Relaxed structures from a DFT study of interstitial H near the interface of Si2N2O on Si(001)

They can include metastable forms and reference structures, such as a clean host or a free molecule. Learned potentials proposed many of the starting structures, and made any amorphous part.

A periodic cell (H17N100O50Si322, charge -1), relaxed in HSE06:
489
Lattice="11.5491 11.5491 0 -11.5491 11.5491 0 -0.0578 0.2343 28.0609" pbc="T T T"
O -4.232 7.489 0.084
O 7.335 7.503 0.102
N -0.214 0.214 0.166
N -0.203 11.763 0.18
N -8.039 14.876 0.371
N 3.562 14.85 0.502
Si -2.041 3.902 0.733
Si -5.004 11.503 0.679
Si 6.557 11.493 0.67
Si -2.02 15.445 0.713
Si -5.691 7.634 0.848
Si 5.877 7.636 0.867
Si 1.36 7.761 0.915
Si -10.162 11.872 0.892
Si 1.403 11.874 0.909
Si -6.441 15.243 0.937
Si 1.359 19.283 0.898
Si -1.075 7.801 1.016
Si -1.836 11.649 0.984
Si 9.715 11.641 0.982
Si 5.154 15.247 1.008
Si -1.073 19.341 1.017
Si 2.085 4.015 1.144
Si 2.103 15.561 1.185
Si -9.652 9.788 2.028
Si -1.919 5.861 2.1
Si -5.595 9.648 2.088
Si 5.96 9.652 2.098
Si 1.894 9.799 2.057
Si -5.726 13.361 2.126
Si -1.913 17.397 2.094
Si 5.592 5.711 2.194
Si 5.846 13.34 2.151
Si 5.606 17.28 2.216
Si -2.005 2.051 2.26
Si -1.791 9.677 2.259
Si -2.002 13.608 2.257
Si -1.787 21.22 2.259
Si 1.682 2.077 2.413
Si 1.926 5.975 2.37
Si 1.681 13.623 2.436
Si 1.931 17.526 2.387
Si -7.653 9.755 3.375
Si 3.9 9.757 3.386
Si -3.893 5.82 3.467
Si -7.736 13.463 3.491
Si 3.818 13.451 3.498
Si -3.897 17.356 3.451
Si -0.067 5.771 3.608
Si -3.769 9.615 3.564
Si 7.787 9.616 3.57
Si 0.09 9.741 3.627
Si -3.907 13.54 3.596
Si 7.654 13.524 3.617
Si -0.067 17.32 3.612
Si 0.1 21.289 3.616
Si -0.174 2.037 3.749
Si 3.831 5.928 3.694
Si 3.835 17.483 3.707
Si -0.182 13.581 3.759
Si -3.869 3.935 4.907
Si -3.859 7.71 4.924
Si -0.013 7.761 4.925
Si -7.677 7.903 4.924
Si 3.87 7.896 4.92
Si -7.719 11.589 4.887
Si -3.847 11.579 4.909
Si 3.835 11.588 4.9
Si 7.712 11.569 4.927
Si -7.712 15.428 4.87
Si 3.841 15.425 4.87
Si -3.87 15.485 4.904
Si -3.861 19.25 4.913
Si -0.011 19.311 4.922
Si -0.028 0.068 5.014
Si -0.033 11.617 5.025
Si -0.064 3.942 5.056
Si -0.066 15.49 5.058
Si -1.999 3.936 6.343
Si 1.936 3.893 6.275
Si -5.775 7.806 6.306
Si -1.94 7.752 6.306
Si 1.928 7.785 6.276
Si 5.774 7.8 6.301
Si -9.618 11.618 6.299
Si -5.788 11.609 6.254
Si -1.97 11.592 6.338
Si 1.93 11.616 6.304
Si 5.765 11.605 6.264
Si 9.591 11.588 6.343
Si 1.937 15.441 6.274
Si -5.801 15.485 6.25
Si -2.001 15.486 6.343
Si 5.748 15.484 6.253
Si -1.941 19.299 6.3
Si 1.928 19.335 6.276
Si 1.943 5.826 7.615
Si 5.739 5.84 7.638
Si -5.785 13.557 7.609
Si 5.765 13.557 7.612
Si 1.943 17.375 7.613
Si 5.739 17.391 7.639
Si -1.959 5.841 7.694
Si -9.647 9.698 7.659
Si -5.782 9.727 7.668
Si -1.969 9.677 7.692
Si 1.902 9.696 7.662
Si 5.767 9.72 7.668
Si 9.583 9.672 7.692
Si -9.623 13.544 7.653
Si -1.965 13.543 7.668
Si 1.927 13.545 7.655
Si 9.587 13.542 7.669
Si -1.959 17.391 7.693
Si -0.014 2.001 8.997
Si -3.897 5.835 9.029
Si 0.014 5.802 8.984
Si 3.826 5.819 9.015
Si -7.716 9.718 9.02
Si -0.016 9.692 9.024
Si 3.833 9.715 9.022
Si -7.698 13.574 8.994
Si -3.89 13.557 9.013
Si -0.016 13.55 8.997
Si 3.851 13.573 8.995
Si 7.661 13.556 9.014
Si 0.014 17.35 8.983
Si -3.897 17.384 9.029
Si 3.826 17.368 9.014
Si -0.015 21.239 9.024
Si -3.888 9.724 9.057
Si 7.662 9.721 9.057
Si 0.008 7.723 10.323
Si 3.828 7.756 10.333
Si 0.009 19.27 10.323
Si 3.828 19.307 10.33
Si -0.015 0.095 10.363
Si -0.003 3.9 10.398
Si -3.902 7.767 10.359
Si 7.646 7.766 10.36
Si -0.014 11.645 10.365
Si -7.71 11.678 10.366
Si -3.886 11.671 10.408
Si 3.839 11.676 10.366
Si 7.661 11.669 10.407
Si -0.004 15.449 10.398
Si -7.731 15.455 10.416
Si -3.887 15.453 10.413
Si 3.818 15.455 10.417
Si 7.663 15.452 10.413
Si -1.933 7.731 11.634
Si -1.934 19.28 11.634
Si -5.826 7.733 11.704
Si 5.722 7.731 11.708
Si 1.919 7.762 11.694
Si -9.635 11.717 11.72
Si -1.933 11.659 11.726
Si 1.915 11.716 11.723
Si 9.615 11.658 11.722
Si 1.921 19.31 11.692
Si -1.936 3.895 11.761
Si 1.895 3.901 11.815
Si -5.819 11.684 11.77
Si 5.729 11.68 11.771
Si -5.815 15.435 11.79
Si -1.937 15.444 11.761
Si 1.895 15.45 11.815
Si 5.735 15.434 11.79
Si -9.642 9.746 12.949
Si -1.921 9.659 12.944
Si -1.925 21.209 12.942
Si -5.85 9.684 12.983
Si 1.907 9.745 12.953
Si 5.696 9.681 12.987
Si -1.972 5.863 13.055
Si 1.921 5.875 13.114
Si -5.805 17.37 13.113
Si -1.975 17.412 13.055
Si 1.923 17.424 13.113
Si 5.746 17.373 13.107
Si -1.892 1.983 13.173
Si -1.893 13.534 13.177
Si -9.66 13.548 13.261
Si 1.89 13.548 13.262
Si -5.829 13.565 13.253
Si 5.72 13.562 13.252
Si 7.668 9.55 14.202
Si -3.878 9.551 14.199
Si -7.773 9.708 14.33
Si 3.773 9.701 14.337
Si 0 9.832 14.277
Si -0.002 21.386 14.27
Si -0.056 5.998 14.387
Si -0.058 17.549 14.382
Si -3.874 5.785 14.458
Si 3.85 5.807 14.507
Si -3.818 13.494 14.523
Si 7.733 13.49 14.519
Si -3.875 17.332 14.463
Si 3.854 17.359 14.503
Si -0.035 2.045 14.687
Si -7.76 13.538 14.705
Si 3.791 13.537 14.706
Si -0.034 13.594 14.687
Si -3.892 11.372 15.59
Si 7.656 11.371 15.592
Si -3.946 7.758 15.721
Si 3.771 7.809 15.72
Si -0.024 8.005 15.665
Si -3.953 19.306 15.725
Si 3.779 19.367 15.709
Si -0.028 19.561 15.655
Si -0.001 4.196 15.846
Si 0.001 15.747 15.84
Si -3.734 3.896 15.886
Si -7.754 11.444 15.907
Si 3.794 11.44 15.909
Si -0.112 11.498 15.94
Si -3.739 15.446 15.897
Si -0.113 23.049 15.937
Si 3.804 4.007 16.08
Si 3.816 15.56 16.075
Si -1.998 8.234 16.907
Si -5.706 10.691 16.892
Si 5.843 10.69 16.895
Si -2 19.782 16.901
Si -5.892 8.177 17.048
Si 1.847 7.869 17.084
Si 5.65 8.178 17.056
Si 1.851 19.434 17.061
Si -2.187 11.128 17.165
Si 9.364 11.122 17.163
Si -5.66 15.218 17.227
Si 5.905 15.215 17.224
Si -1.826 4.435 17.302
Si 1.795 4.646 17.326
Si -9.724 11.114 17.258
Si 1.824 11.104 17.261
Si -1.821 15.982 17.304
Si 1.807 16.2 17.304
N 1.678 6.306 18.025
N 1.896 9.445 17.981
N -2.453 9.598 18.044
N 9.096 9.595 18.041
O 9.291 12.547 18.013
O -2.27 12.556 18.007
N 1.692 17.871 17.981
N 1.893 21.008 17.973
N 6.097 13.738 18.25
H -1.509 3.361 18.263
N -5.474 13.743 18.257
H -1.503 14.911 18.268
O -6.207 7.25 18.402
O 5.322 7.256 18.415
O 1.507 15.031 18.431
O 1.493 3.501 18.481
Si -1.785 6.594 18.457
Si -1.779 18.142 18.45
N -9.615 12.214 18.606
N 1.928 12.2 18.603
N -5.253 16.237 18.623
N 6.341 16.233 18.611
Si -5.4 12.045 18.726
Si 6.152 12.042 18.73
N -3.291 7.168 19.083
N -3.289 18.713 19.079
Si 1.725 2.211 19.424
Si 5.495 5.976 19.421
Si 1.729 13.761 19.406
Si 5.524 17.516 19.407
Si -3.253 8.86 19.474
Si 8.298 8.857 19.475
Si -2.707 13.009 19.491
Si 8.849 12.994 19.496
Si -4.918 14.807 19.504
Si 6.656 14.802 19.497
N -0.537 7.044 19.639
N -6.696 11.214 19.599
N 4.85 11.207 19.596
Si 1.132 18.118 19.638
N -0.52 18.599 19.613
Si 1.108 6.559 19.681
Si 1.648 9.457 19.688
Si -8.237 11.894 19.715
Si 3.308 11.888 19.709
Si 1.652 21.011 19.682
H -3.644 6.691 19.906
O -4.736 9.399 19.923
O 6.815 9.4 19.925
N -4.062 12.031 19.873
N 7.491 12.026 19.88
N 3.377 13.596 19.937
H -3.644 18.23 19.898
N 4.099 5.137 19.994
O 0.071 9.647 20.035
N -8.184 13.603 19.97
N -3.318 14.566 19.962
N 8.254 14.556 19.965
N 4.14 16.666 19.958
O 0.08 21.199 20.047
N 2.097 7.91 20.337
N 2.111 19.468 20.31
O -1.435 12.723 20.447
O 10.124 12.708 20.451
N -9.027 10.631 20.61
N 2.512 10.628 20.612
Si 4.13 14.952 20.642
Si -0.713 8.396 20.723
Si -6.042 10.011 20.749
Si -7.441 14.968 20.661
N 1.391 16.845 20.666
Si -0.701 19.931 20.717
N 1.333 5.315 20.78
O -5.281 6.478 20.819
O 6.257 6.48 20.825
Si 5.511 10.022 20.755
O 5.721 14.649 20.827
O -5.851 14.672 20.84
N 0.799 2.496 20.934
N -2.33 8.794 20.94
N 0.801 14.057 20.899
N -2.319 20.337 20.933
Si 2.99 5.48 21.24
Si 3.019 17.013 21.192
N -6.826 8.592 21.428
N 4.719 8.598 21.427
Si -0.707 2.062 21.595
Si -4.069 11.885 21.589
Si 7.48 11.885 21.601
Si -0.698 13.631 21.582
Si -3.127 14.807 21.68
Si 8.43 14.802 21.682
Si 1.35 15.483 21.747
O -1.51 3.486 21.79
Si 1.331 3.906 21.79
Si 3.069 8.14 21.802
O -1.522 15.042 21.772
N 3.073 15.426 21.841
Si 3.069 19.669 21.787
N 3.048 3.886 21.874
N -5.538 11.138 21.987
N 5.999 11.166 21.99
H -3.859 4.429 22.117
Si -5.665 7.432 22.109
Si 5.895 7.458 22.103
H -3.868 15.979 22.13
O -0.05 8.173 22.19
O -0.049 19.677 22.179
Si -9.135 10.761 22.289
Si 2.391 10.786 22.29
N -2.86 10.972 22.341
N 8.699 10.97 22.344
N 3.056 6.589 22.509
Si -2.884 9.289 22.483
Si 8.684 9.284 22.477
N -3.529 13.314 22.48
N 8.038 13.312 22.49
N 3.072 18.12 22.466
N -4.397 8.459 22.744
N 7.141 8.511 22.713
O 3.581 11.733 22.732
O -10.472 11.439 22.83
O -7.944 11.694 22.765
O 1.046 11.426 22.854
N -8.991 9.231 22.975
N 2.571 9.258 22.982
N -0.799 1.416 23.214
Si -6.422 11.865 23.234
Si 5.097 11.918 23.221
N -0.821 12.972 23.198
N 0.837 15.949 23.283
N 0.793 4.27 23.439
Si -2.424 12.268 23.399
Si 9.137 12.258 23.406
N -6.394 13.578 23.385
N 5.084 13.622 23.41
H -5.519 14.08 23.389
N -6.197 6.355 23.461
N 5.369 6.405 23.472
H 5.947 14.141 23.463
H -4.778 8.796 23.627
H 6.729 8.912 23.553
Si -0.472 19.538 23.743
Si -0.472 8.072 23.753
Si 0.813 1.086 23.888
O -3.63 6.029 23.879
N -1.831 9.13 23.917
Si 0.771 12.642 23.907
O -3.627 17.692 23.866
N -1.821 20.639 23.905
Si 3.766 5.981 23.988
N -1.043 6.499 23.963
N -9.36 13.688 23.957
N 2.122 13.68 23.997
Si 3.72 17.476 23.971
N -1.014 17.974 23.98
Si -7.686 14.159 24.3
Si 3.769 14.193 24.344
N 3.487 4.321 24.435
Si -0.248 5.103 24.434
Si -0.291 16.464 24.404
N 3.372 15.865 24.457
Si -5.057 5.961 24.62
Si 2.183 9.354 24.64
Si -5.03 17.562 24.627
Si 2.148 20.856 24.635
Si 1.882 3.691 24.672
Si 1.675 15.203 24.746
Si -2.367 5.932 24.838
N 0.865 8.211 24.844
N -6.135 11.362 24.833
N 5.413 11.376 24.802
Si -2.367 17.502 24.828
N 0.849 19.71 24.84
H -9.858 10.636 24.915
H 1.769 10.69 24.944
N -3.028 11.582 24.906
N 8.543 11.564 24.907
N -1.683 4.353 25.036
N -1.831 15.891 24.999
H 5.252 10.426 25.101
H 0.134 14.819 25.053
H -6.37 10.431 25.15
Si -2.361 10.045 25.282
Si 9.222 10.023 25.268
O 6.523 16.034 25.284
O -4.987 16.073 25.266
N 3.193 6.789 25.409
N 3.183 18.346 25.373
O 0.539 12.203 25.455
O -10.974 12.265 25.451
O -8.152 9.299 25.75
O 3.442 9.293 25.737
O -5.141 7.134 25.755
O 6.407 7.165 25.78
N 0.7 16.975 25.839
Si 1.486 18.461 25.846
N 0.673 5.524 25.874
Si 1.5 6.984 25.873
N -7.425 13.634 25.967
N 4.151 13.634 25.998
O -3.494 9.196 26.096
O 8.095 9.205 26.119
Si -6.122 12.546 26.07
Si 5.435 12.539 26.056
N -4.679 13.524 26.141
N 6.889 13.508 26.142
O -2.669 6.686 26.246
N 1.64 3.245 26.34
O -1.178 10.482 26.317
N 9.808 13.284 26.332
O -2.667 18.239 26.254
O -1.12 22.032 26.268
Si -3.29 12.541 26.376
Si 8.273 12.525 26.371
N -1.753 13.28 26.35
Si -1.775 14.981 26.432
Si -1.782 3.427 26.462
Si 10.985 12.017 26.538
N 1.792 14.781 26.485
Si -3.881 7.715 26.589
Si -0.583 12.012 26.559
Si -4.648 15.191 26.612
Si 6.88 15.165 26.629
Si -3.862 19.276 26.605
Si 3.504 19.477 26.635
Si 3.534 7.946 26.652
Si -8.604 13.986 27.148
Si 3.034 13.968 27.244
Si 0.802 4.418 27.261
Si 0.845 15.923 27.279
N -3.166 3.873 27.387
N 1.972 7.67 27.393
O 5.484 11.669 27.449
N -3.161 15.412 27.395
N 1.952 19.165 27.378
O -6.098 11.695 27.469
O -5.748 15.771 27.606
N -0.752 3.98 27.709
O -6.886 8 27.733
H -1.546 8.157 27.667
N -0.743 15.532 27.681
O 5.816 15.752 27.652
H -1.539 19.71 27.668
O 4.681 8.014 27.754
O -9.141 12.569 27.795
O 2.495 12.527 27.871
N -3.408 11.847 28.016
N 8.159 11.838 28.011
